Relaxed point defects in Zn2GeO4 (P4122)

Each is one defect in a periodic cell, named by the atoms that it adds and removes. Nearby atoms may have rearranged, and its site needn't be the most stable one. Unless it was free, the lattice is the bulk crystal's, which may come from another functional.

Ge in place of one O atom (Ge17O63Zn32, charge +6), loosely relaxed in r2SCAN:
112
Lattice="5.9345 5.9345 -8.2563 5.9345 -5.9345 -8.2563 -5.9345 5.9345 -8.2563" pbc="T T T"
O 4.385 3.12 -20.781
Ge 3.035 4.37 -20.618
Zn 5.911 4.644 -20.647
O 4.155 5.879 -20.609
O 7.443 3.097 -20.526
O 6.087 1.638 -18.657
O 2.862 4.342 -18.745
Ge 7.361 2.986 -18.614
O 6.105 4.388 -18.628
O 2.849 1.594 -18.463
O 8.734 1.626 -18.491
Ge 1.493 8.906 -18.498
Zn 1.508 5.828 -18.367
O 2.838 7.509 -18.372
Zn 4.471 4.493 -17.562
O 10.222 0.203 -16.652
Zn 5.904 1.455 -16.678
O 1.643 2.859 -16.673
O 7.491 2.885 -16.719
O 4.351 0.186 -16.567
Ge 2.951 1.442 -16.587
Ge 8.872 1.502 -16.598
O 1.581 8.781 -16.638
O 1.603 0.18 -16.511
O 7.467 0.249 -16.478
O 4.331 6.112 -16.487
Zn -0.031 7.38 -16.456
O 4.39 2.831 -16.377
O 1.592 6.136 -16.398
Ge 2.971 7.399 -16.45
Zn 1.429 4.433 -15.487
Zn 1.444 10.387 -15.495
O 9.043 1.652 -14.73
Zn 4.391 -0.119 -14.589
Zn 10.42 -0.035 -14.64
O 3.169 1.586 -14.643
O 3.097 7.544 -14.559
O -0.24 1.596 -14.521
Ge 4.32 3.098 -14.549
O 5.735 4.247 -14.492
Zn -1.414 5.957 -14.464
O -0.18 4.302 -14.409
Zn 4.544 5.961 -14.421
O -0.196 7.568 -14.413
Ge -1.454 8.925 -14.438
O -0.182 10.321 -14.414
O 8.995 -1.54 -14.242
O 3.028 4.323 -14.203
Zn 1.39 1.54 -13.635
Zn 1.458 7.446 -13.46
Zn 8.632 1.38 -12.921
O 4.727 2.632 -12.746
O -1.747 2.982 -12.57
O 4.301 -2.82 -12.526
O 4.667 0.109 -12.494
Ge 2.856 -1.616 -12.428
Zn 5.934 -1.573 -12.393
O 1.81 -0.054 -12.437
O 7.281 0.068 -12.387
Ge -2.901 4.544 -12.429
Zn -0.041 4.468 -12.384
Zn 5.934 4.464 -12.404
O 4.321 5.671 -12.35
O -1.573 5.764 -12.369
O 1.492 5.795 -12.409
Ge 2.829 4.62 -12.331
O 7.559 -2.819 -12.245
O 7.319 2.736 -12.206
O 1.821 2.974 -12.225
Ge 5.975 1.362 -12.115
Zn 3.281 1.383 -11.89
Zn -1.501 7.444 -11.393
Zn 4.426 7.412 -11.336
Zn -1.405 1.553 -11.133
O 2.859 -1.561 -10.551
O -3.092 4.266 -10.565
O 2.823 4.376 -10.471
O 6.131 -4.339 -10.407
O 0.162 4.294 -10.372
Ge 7.397 -2.983 -10.324
O 6.137 -1.606 -10.325
O 0.255 1.593 -10.294
O 6.095 1.554 -10.331
O 6.127 4.284 -10.34
Zn 1.36 5.953 -10.295
Zn 1.455 -0.032 -10.168
Ge 1.48 2.994 -10.223
O 2.836 1.655 -10.075
Zn 4.442 -1.423 -9.327
Zn -1.498 4.405 -9.321
Zn 4.447 4.413 -9.322
Zn 5.898 -4.499 -8.352
O 4.326 0.202 -8.251
O 1.597 2.902 -8.348
O 4.324 -3.036 -8.195
O 1.612 0.214 -8.153
Zn 0.023 1.448 -8.189
Ge 2.982 1.501 -8.189
O -1.613 2.858 -8.092
O 4.338 2.898 -8.069
Zn 1.511 -1.502 -7.234
Zn 1.487 4.505 -7.2
Ge 4.454 -2.935 -6.313
O 3.098 1.645 -6.297
Ge -1.457 2.957 -6.197
O -0.208 4.351 -6.202
O -0.183 1.614 -6.105
O 3.082 -1.594 -6.046
O -2.876 4.336 -6.031
Zn 1.516 1.471 -5.162
O 1.587 -0.264 -4.192
Zn 1.403 -0.02 -2.099

Ge in place of one O atom (Ge17O63Zn32, charge -2), loosely relaxed in r2SCAN:
112
Lattice="5.9345 5.9345 -8.2563 5.9345 -5.9345 -8.2563 -5.9345 5.9345 -8.2563" pbc="T T T"
Zn 4.472 5.914 -22.731
Zn 5.917 4.433 -20.622
O 4.33 5.746 -20.62
O 7.563 3.056 -20.485
Zn 4.428 7.417 -19.595
O 2.849 4.349 -18.757
O 6.161 1.611 -18.666
Ge 7.427 2.969 -18.591
O 6.127 4.317 -18.552
O 2.826 1.63 -18.486
O 8.808 1.604 -18.421
O 2.846 7.531 -18.428
Zn 4.441 4.46 -17.571
O 1.491 2.936 -16.753
O 7.583 2.869 -16.694
O 1.595 8.774 -16.67
Ge 3.02 1.364 -16.634
Zn 5.967 1.467 -16.588
O 4.33 6.134 -16.568
O 7.585 0.183 -16.511
O 10.3 0.206 -16.545
Zn 0.076 1.452 -16.471
Ge 8.931 1.482 -16.53
O 4.506 2.902 -16.487
O 1.594 6.101 -16.495
Ge 2.947 7.383 -16.514
Zn 7.432 4.418 -15.497
Zn 1.533 4.385 -15.448
Zn 4.726 -0.008 -14.594
O 9.013 1.618 -14.632
O 3.064 7.513 -14.616
O 6.016 1.658 -14.538
Ge 4.609 2.969 -14.532
O -0.194 4.326 -14.454
O 5.787 4.388 -14.463
Ge -1.462 8.896 -14.452
O -0.188 10.256 -14.471
O -0.301 1.591 -14.399
Zn -1.423 5.929 -14.445
Zn 4.473 5.942 -14.438
O -0.183 7.533 -14.422
Ge 2.939 1.389 -14.344
O 3.052 4.528 -14.243
Zn 7.506 1.496 -13.387
Zn 1.505 7.412 -13.406
Zn 1.127 1.495 -13.105
O -1.618 3.073 -12.533
O -1.611 9.001 -12.545
Ge 8.898 -1.47 -12.387
Ge 2.97 -1.448 -12.382
Zn 5.92 -1.42 -12.397
O 7.548 -0.189 -12.425
O 4.385 3.208 -12.38
Zn 0.006 4.525 -12.364
Ge 2.993 4.5 -12.37
Zn 5.914 4.519 -12.371
O -1.614 5.744 -12.356
O 1.596 5.779 -12.355
O 7.535 -2.845 -12.256
O 1.525 -0.262 -12.271
O 4.339 5.812 -12.325
O 4.347 -0.243 -12.18
O 7.539 3.079 -12.229
O 1.56 3.156 -12.141
Zn 4.416 1.528 -11.396
Zn -1.482 7.415 -11.327
O 2.861 -1.634 -10.456
O -3.093 4.307 -10.494
O 6.105 -4.306 -10.392
O 6.1 -1.571 -10.352
O 0.187 1.611 -10.351
O 2.849 4.368 -10.424
Ge 7.369 -2.94 -10.334
Zn 1.436 -0.026 -10.265
Zn 7.352 -0.001 -10.323
O 6.113 1.6 -10.349
Ge 1.478 2.998 -10.279
Ge 7.387 2.965 -10.322
O 0.186 4.326 -10.26
O 6.111 4.309 -10.301
Zn 1.435 5.935 -10.308
O 2.847 1.621 -10.14
Zn 4.456 -1.487 -9.316
Zn -1.509 4.359 -9.335
Zn 4.455 4.462 -9.297
O -1.47 6.091 -8.58
O 1.593 2.851 -8.377
O -4.406 5.996 -8.423
O 4.324 0.184 -8.274
Zn 5.937 1.421 -8.264
Ge 2.97 1.472 -8.25
O 1.602 0.192 -8.212
Zn -0.016 1.438 -8.25
O 4.343 -3.056 -8.108
O -1.622 2.836 -8.098
O 4.329 2.859 -8.098
Zn -4.429 4.47 -7.238
Zn 1.509 4.47 -7.244
O 3.08 1.602 -6.342
Ge 4.436 -2.951 -6.203
O -0.199 1.605 -6.172
Ge -1.509 2.953 -6.182
O -0.173 4.297 -6.242
O 3.07 -1.594 -6.034
O -2.914 4.215 -6.008
O 3.08 4.327 -6.043
Zn 1.476 1.498 -5.166
O -1.585 3.081 -4.288
O 1.605 -0.187 -4.174
Ge 2.961 -1.481 -4.123
Zn -1.503 1.53 -3.094
Zn 1.372 0.012 -2.136

Ge in place of one O atom (Ge17O63Zn32, charge +3, atomic moments summing to 0.7 μB), loosely relaxed in r2SCAN:
112
Lattice="5.9345 5.9345 -8.2563 5.9345 -5.9345 -8.2563 -5.9345 5.9345 -8.2563" pbc="T T T"
Zn 4.523 5.931 -22.762
O 4.37 3.097 -20.79
Zn 5.934 4.572 -20.655
Ge 3.008 4.404 -20.617
O 4.282 5.812 -20.632
O 7.534 3.115 -20.503
O 6.106 1.652 -18.657
O 2.872 4.284 -18.715
Ge 7.403 3.004 -18.606
O 6.135 4.375 -18.581
O 2.821 1.581 -18.473
Zn 1.463 5.877 -18.498
Ge 1.494 8.91 -18.527
O 8.764 1.631 -18.442
O 2.875 7.53 -18.398
Zn 4.461 4.5 -17.587
Zn 5.883 1.483 -16.665
O 1.586 2.855 -16.695
O 7.504 2.879 -16.691
O 4.318 0.213 -16.648
O 10.218 0.2 -16.564
Ge 2.901 1.462 -16.606
O 1.62 8.78 -16.637
O 1.58 0.166 -16.526
O 7.465 0.254 -16.461
Ge 8.871 1.497 -16.528
O 1.619 6.116 -16.453
O 4.343 6.114 -16.494
Zn 0.013 7.369 -16.457
Ge 2.979 7.396 -16.486
O 4.315 2.848 -16.434
Zn 1.418 4.436 -15.521
Zn 7.424 4.442 -15.468
Zn 1.434 10.371 -15.517
Zn 4.27 -0.169 -14.751
O 3.029 1.592 -14.69
O 9.05 1.625 -14.634
Ge 4.279 3.051 -14.59
O 3.088 7.536 -14.571
O -0.176 1.621 -14.461
Ge -1.456 2.986 -14.479
O 5.699 4.24 -14.499
O -0.193 4.347 -14.456
O -0.188 10.282 -14.464
Zn -1.454 5.942 -14.446
Zn 4.529 5.947 -14.432
O -0.204 7.551 -14.415
Ge -1.473 8.922 -14.449
O 9.014 -1.598 -14.281
O 3.003 4.324 -14.244
Zn 1.463 1.525 -13.424
Zn 1.462 7.473 -13.427
Ge 5.657 1.335 -13.289
Zn 8.178 1.391 -12.974
O 4.531 2.784 -12.626
O -1.634 3.04 -12.551
O 4.327 -2.791 -12.527
O 4.495 0.021 -12.458
Ge 2.93 -1.476 -12.406
Zn 5.966 -1.53 -12.394
O 1.664 -0.136 -12.417
Zn 5.92 4.441 -12.386
Zn -0.041 4.502 -12.378
Ge 2.848 4.567 -12.356
O -1.625 5.741 -12.358
O 4.312 5.681 -12.368
O 1.536 5.812 -12.393
O 7.574 -0.291 -12.333
O 7.553 -2.895 -12.235
O 1.648 3.096 -12.22
O 7.575 3.067 -12.184
Zn -1.512 7.429 -11.393
Zn 4.422 7.424 -11.352
Zn -1.431 1.509 -11.278
Zn 4.426 1.49 -10.976
O 2.892 -1.544 -10.518
O -3.084 4.341 -10.462
O 2.863 4.344 -10.48
O 6.096 -4.344 -10.368
Ge 7.383 -2.985 -10.345
O 6.111 -1.615 -10.31
Zn 1.438 0.018 -10.28
O 0.206 1.629 -10.31
O 6.182 1.574 -10.287
Ge 1.465 3.001 -10.285
O 6.101 4.29 -10.303
O 0.19 4.352 -10.306
Zn 1.402 5.972 -10.304
O 2.796 1.613 -10.101
Zn 4.446 -1.478 -9.281
Zn -1.49 4.392 -9.33
Zn 4.443 4.45 -9.269
O 1.594 2.896 -8.38
Zn 5.899 -4.499 -8.289
O 4.318 0.213 -8.296
O 1.584 0.202 -8.175
Zn 0.008 1.46 -8.217
Ge 2.939 1.485 -8.192
O 4.311 -3.062 -8.123
O -1.602 2.858 -8.081
O 4.32 2.863 -8.093
Zn 1.492 4.486 -7.207
O 3.084 1.615 -6.315
Ge -1.468 2.944 -6.181
O -0.233 4.365 -6.232
O -0.186 1.609 -6.115
O 3.076 -1.607 -6.034
O -2.899 4.318 -6.04
Zn 1.509 1.453 -5.144
O 1.56 -0.233 -4.174
Ge 2.96 -1.465 -4.127
Zn 1.387 -0.023 -2.101

Ge in place of one O atom (Ge17O63Zn32, charge +5, atomic moments summing to 0.8 μB), loosely relaxed in r2SCAN:
112
Lattice="5.9345 5.9345 -8.2563 5.9345 -5.9345 -8.2563 -5.9345 5.9345 -8.2563" pbc="T T T"
O 4.362 3.139 -20.778
Ge 2.988 4.42 -20.622
Zn 5.916 4.628 -20.648
O 4.205 5.88 -20.628
O 7.482 3.141 -20.52
O 6.091 1.654 -18.665
O 2.871 4.324 -18.729
Ge 1.486 2.938 -18.575
Ge 7.378 3.002 -18.619
O 6.108 4.388 -18.611
Ge 1.5 8.898 -18.557
O 8.743 1.633 -18.485
O 2.87 1.583 -18.444
Zn 1.484 5.835 -18.423
O 2.859 7.514 -18.392
Zn 4.463 4.476 -17.557
Zn 5.914 1.478 -16.673
O 1.646 2.847 -16.664
O 7.498 2.891 -16.716
O 1.549 8.754 -16.683
O 10.224 0.199 -16.645
Ge 2.955 1.436 -16.569
Ge 8.877 1.504 -16.59
O 1.614 0.166 -16.501
O 4.368 0.197 -16.545
O 7.471 0.255 -16.48
O 4.325 6.106 -16.485
Ge 2.965 7.394 -16.476
O 1.578 6.135 -16.446
O 4.386 2.83 -16.348
Zn 1.423 4.443 -15.511
Zn 7.435 4.43 -15.476
Zn 1.45 10.355 -15.506
O 9.051 1.646 -14.719
Zn 4.41 -0.118 -14.578
Zn 10.432 -0.035 -14.625
O 3.16 1.581 -14.622
O 3.069 7.544 -14.577
O -0.227 1.6 -14.534
Ge 4.297 3.101 -14.518
O 5.725 4.237 -14.466
O -0.179 4.316 -14.43
Zn -1.425 5.958 -14.446
Zn 4.518 5.961 -14.421
O -0.198 7.57 -14.403
Ge -1.462 8.929 -14.427
O -0.175 10.31 -14.427
O 3.058 -1.596 -14.289
O 9.006 -1.55 -14.26
O 3.003 4.339 -14.214
Zn 1.378 1.535 -13.599
Zn 1.456 7.473 -13.43
Zn 8.598 1.368 -12.921
O 4.604 2.717 -12.677
O -1.691 2.986 -12.579
O 4.3 -2.834 -12.528
O 4.559 -0.002 -12.453
Zn 5.946 -1.62 -12.381
Ge 2.916 -1.543 -12.41
O 7.445 -0.121 -12.351
O 1.784 -0.037 -12.409
Ge 5.978 1.338 -12.356
Zn -0.058 4.472 -12.379
Zn 5.913 4.495 -12.385
O -1.614 5.736 -12.368
O 4.298 5.689 -12.354
O 1.487 5.799 -12.401
Ge 2.821 4.61 -12.332
O 7.568 -2.86 -12.232
O 7.486 2.91 -12.241
O 1.762 2.999 -12.214
Zn 3.299 1.394 -11.848
Zn -1.503 7.435 -11.415
Zn 4.439 7.418 -11.328
Zn -1.388 1.542 -11.168
O 2.867 -1.546 -10.528
O 6.139 1.536 -10.546
O -3.079 4.289 -10.525
O 2.821 4.376 -10.469
O 6.143 -4.354 -10.391
O 6.136 -1.636 -10.314
O 0.241 1.607 -10.267
O 0.161 4.317 -10.345
O 6.123 4.278 -10.342
Zn 1.364 5.969 -10.299
Zn 1.438 -0.024 -10.162
Ge 1.465 3.009 -10.21
O 2.818 1.666 -10.061
Zn 4.451 -1.422 -9.315
Zn -1.501 4.42 -9.306
Zn 4.449 4.41 -9.321
Zn 5.905 -4.508 -8.349
O 4.336 0.217 -8.261
O 1.594 2.908 -8.335
O 4.325 -3.04 -8.19
Zn 0.016 1.452 -8.178
Ge 2.977 1.504 -8.182
Zn 5.904 1.452 -8.214
O 1.61 0.213 -8.144
O -1.628 2.86 -8.09
O 4.343 2.89 -8.072
Zn 1.487 4.513 -7.195
Ge 4.464 -2.933 -6.307
O 3.093 1.641 -6.298
Ge -1.478 2.952 -6.195
O -0.206 4.337 -6.192
O 3.087 -1.6 -6.055
O -0.198 1.608 -6.108
Zn 1.51 1.462 -5.155
Ge 2.98 -1.452 -4.169
O 1.577 -0.252 -4.187
Zn 1.429 -0.03 -2.093

Ge in place of one O atom (Ge17O63Zn32, charge -1, atomic moments summing to 0.7 μB), loosely relaxed in r2SCAN:
112
Lattice="5.9345 5.9345 -8.2563 5.9345 -5.9345 -8.2563 -5.9345 5.9345 -8.2563" pbc="T T T"
Zn 5.911 4.421 -20.615
O 4.333 5.743 -20.618
O 7.571 3.056 -20.497
Zn 4.413 7.418 -19.596
O 6.155 1.61 -18.655
O 2.855 4.342 -18.75
Ge 7.439 2.967 -18.596
O 2.848 1.615 -18.461
O 6.135 4.307 -18.542
O 8.811 1.607 -18.424
O 2.848 7.531 -18.425
Zn 4.445 4.445 -17.557
O 4.44 0.13 -16.68
O 1.518 2.917 -16.742
O 7.579 2.87 -16.693
O 1.601 8.779 -16.673
Ge 2.995 1.369 -16.607
Zn 5.963 1.474 -16.579
O 4.331 6.129 -16.559
O 7.571 0.192 -16.509
O 10.287 0.199 -16.545
Zn 0.051 1.441 -16.494
Ge 8.926 1.48 -16.528
O 4.468 2.878 -16.452
O 1.601 6.112 -16.493
Ge 2.957 7.394 -16.514
Zn 1.51 4.417 -15.466
Zn 7.439 4.426 -15.496
Zn 4.696 -0.031 -14.575
O 9.002 1.619 -14.629
O 3.068 7.541 -14.614
Zn 10.402 -0.021 -14.474
O 5.929 1.588 -14.491
Ge 4.585 2.968 -14.486
O -0.193 4.325 -14.461
O 5.787 4.36 -14.466
Ge -1.462 8.897 -14.454
O -0.184 10.256 -14.469
O -0.291 1.591 -14.403
Zn -1.424 5.932 -14.446
Zn 4.479 5.939 -14.443
O -0.184 7.535 -14.426
Ge 2.836 1.482 -14.336
O 3.059 4.478 -14.259
Zn 7.49 1.489 -13.392
Zn 1.499 7.412 -13.416
Zn 1.037 1.462 -13.014
O 4.345 -2.838 -12.555
O -1.609 3.073 -12.537
O -1.607 9 -12.544
Ge 2.97 -1.454 -12.394
Ge 8.899 -1.474 -12.388
Zn 5.927 -1.424 -12.393
O 7.548 -0.193 -12.42
O 4.395 3.211 -12.393
Ge -2.968 4.455 -12.381
Zn 0.008 4.528 -12.369
Ge 2.994 4.502 -12.369
Zn 5.926 4.531 -12.369
O -1.607 5.744 -12.357
O 1.604 5.776 -12.374
O 7.542 -2.852 -12.251
O 1.525 -0.278 -12.27
O 4.334 -0.185 -12.342
O 4.338 5.814 -12.346
O 7.543 3.077 -12.232
O 1.564 3.154 -12.15
Zn 4.426 1.532 -11.388
Zn -1.481 7.417 -11.341
O 2.89 -1.621 -10.477
O -3.082 4.311 -10.493
O 6.112 -4.305 -10.387
O 0.197 1.608 -10.378
O 6.116 1.598 -10.353
O 2.857 4.37 -10.434
Ge 7.381 -2.943 -10.337
O 6.101 -1.573 -10.348
Zn 1.444 -0.033 -10.258
Zn 7.363 0 -10.323
Ge 1.482 3.003 -10.287
Ge 7.393 2.965 -10.325
O 0.188 4.336 -10.262
O 6.116 4.31 -10.304
Zn 1.441 5.939 -10.315
O 2.854 1.617 -10.15
Zn 4.462 -1.489 -9.298
Zn -1.502 4.377 -9.327
Zn 4.459 4.458 -9.297
O 1.594 2.85 -8.392
O -4.406 6.005 -8.419
O 4.33 0.186 -8.277
Zn -0.007 1.432 -8.257
Zn 5.939 1.43 -8.267
Ge 2.976 1.473 -8.255
O 1.608 0.19 -8.218
O 4.346 -3.064 -8.109
O -1.604 2.837 -8.104
O 4.333 2.86 -8.101
Zn 1.518 4.466 -7.252
Zn -4.441 4.464 -7.247
O 3.083 1.603 -6.349
Ge 4.436 -2.954 -6.205
O -0.194 1.596 -6.173
Ge -1.485 2.955 -6.193
O -0.153 4.288 -6.235
O 3.075 -1.595 -6.037
O -2.861 4.306 -6.043
O 3.083 4.329 -6.044
Zn 1.485 1.497 -5.172
O 1.613 -0.186 -4.176
Zn -1.496 1.533 -3.1
Zn 1.382 0.008 -2.138

Ge in place of one Zn atom (Ge17O64Zn31, charge +2), loosely relaxed in r2SCAN:
112
Lattice="5.9345 5.9345 -8.2563 5.9345 -5.9345 -8.2563 -5.9345 5.9345 -8.2563" pbc="T T T"
Zn 4.464 5.92 -22.647
O 4.312 3.07 -20.781
Zn 5.927 4.475 -20.617
O 4.326 5.747 -20.603
O 7.536 3.066 -20.473
O 2.844 4.318 -18.715
O 6.121 1.597 -18.565
Ge 7.408 2.967 -18.572
O 6.126 4.32 -18.534
O 2.802 1.605 -18.392
O 8.807 1.592 -18.414
O 2.855 7.542 -18.423
Zn 4.452 4.46 -17.543
O 7.591 2.858 -16.658
O 1.606 8.808 -16.675
O 10.433 0.276 -16.58
O 1.454 2.81 -16.613
O 4.266 0.165 -16.548
O 7.601 0.163 -16.48
Zn 5.935 1.402 -16.514
Ge 0.005 1.495 -16.516
Ge 2.97 1.473 -16.499
Ge 8.895 1.47 -16.53
O 1.598 6.13 -16.498
O 4.326 6.123 -16.542
Ge 2.969 7.409 -16.514
O 1.438 0.271 -16.449
O 4.279 2.857 -16.369
Zn 1.493 4.506 -15.445
Zn 1.465 10.34 -15.448
O -0.121 1.602 -14.607
O 3.063 1.593 -14.614
O 9.069 1.605 -14.638
O 3.073 7.537 -14.608
O 5.749 1.597 -14.463
Ge 4.463 2.967 -14.456
O -0.185 4.33 -14.468
O 5.744 4.32 -14.493
Zn 4.5 5.934 -14.457
O -0.211 10.284 -14.461
Zn 4.491 -0.009 -14.441
Ge -1.468 2.998 -14.443
Zn -1.428 5.956 -14.441
O -0.184 7.556 -14.42
Ge -1.479 8.901 -14.443
O 3.077 4.323 -14.297
Zn 1.527 1.478 -13.383
Zn 7.425 1.483 -13.433
Zn 1.494 7.424 -13.42
O -1.576 3.046 -12.565
O 4.334 3.066 -12.554
Ge 2.959 -1.477 -12.383
Ge 8.896 -1.479 -12.377
Zn 5.923 -1.428 -12.402
O 1.588 -0.199 -12.41
O 4.316 -0.188 -12.36
O 7.54 -0.195 -12.415
Zn 0.013 4.506 -12.37
Ge 2.975 4.458 -12.387
Zn 5.943 4.476 -12.41
O -1.604 5.739 -12.356
O 1.619 5.747 -12.411
O 4.347 5.735 -12.362
O 7.511 -2.887 -12.205
O 1.604 3.072 -12.233
O 7.558 3.071 -12.247
Zn 4.441 1.49 -11.352
Zn 4.407 7.413 -11.391
Zn -1.485 1.485 -11.323
Zn -1.489 7.418 -11.339
O 2.86 -1.612 -10.473
O -3.07 4.334 -10.486
O 2.874 4.331 -10.477
O 6.119 1.622 -10.351
Ge 7.404 -2.938 -10.326
O 6.121 -1.605 -10.302
Zn 1.437 -0.001 -10.315
Zn 7.363 0.022 -10.33
O 0.194 1.604 -10.345
Ge 1.479 2.962 -10.318
Ge 7.414 2.966 -10.329
O 0.199 4.33 -10.293
O 6.147 4.35 -10.309
Zn 1.444 5.925 -10.33
O 6.055 -4.331 -10.167
O 2.862 1.603 -10.163
Zn 4.443 -1.431 -9.324
Zn -1.479 4.412 -9.297
Zn 4.472 4.406 -9.323
O 1.607 2.853 -8.414
O 4.337 0.194 -8.273
Zn 0.001 1.435 -8.257
Ge 2.968 1.475 -8.257
Zn 5.935 1.458 -8.257
O 4.484 -3.129 -8.157
O 1.611 0.189 -8.23
O -1.606 2.853 -8.102
O 4.33 2.875 -8.097
Zn 1.483 -1.474 -7.229
Zn 1.48 4.41 -7.217
O 3.08 1.608 -6.348
O -0.192 1.604 -6.169
Ge -1.478 2.96 -6.198
O -0.198 4.33 -6.222
O 3.092 -1.616 -6.057
O -2.871 4.33 -6.036
O 3.07 4.334 -6.029
Zn 1.486 1.485 -5.19
O -1.603 3.073 -4.283
O 1.61 -0.188 -4.167
Ge 2.975 -1.479 -4.138
Zn 1.473 -0.013 -2.122
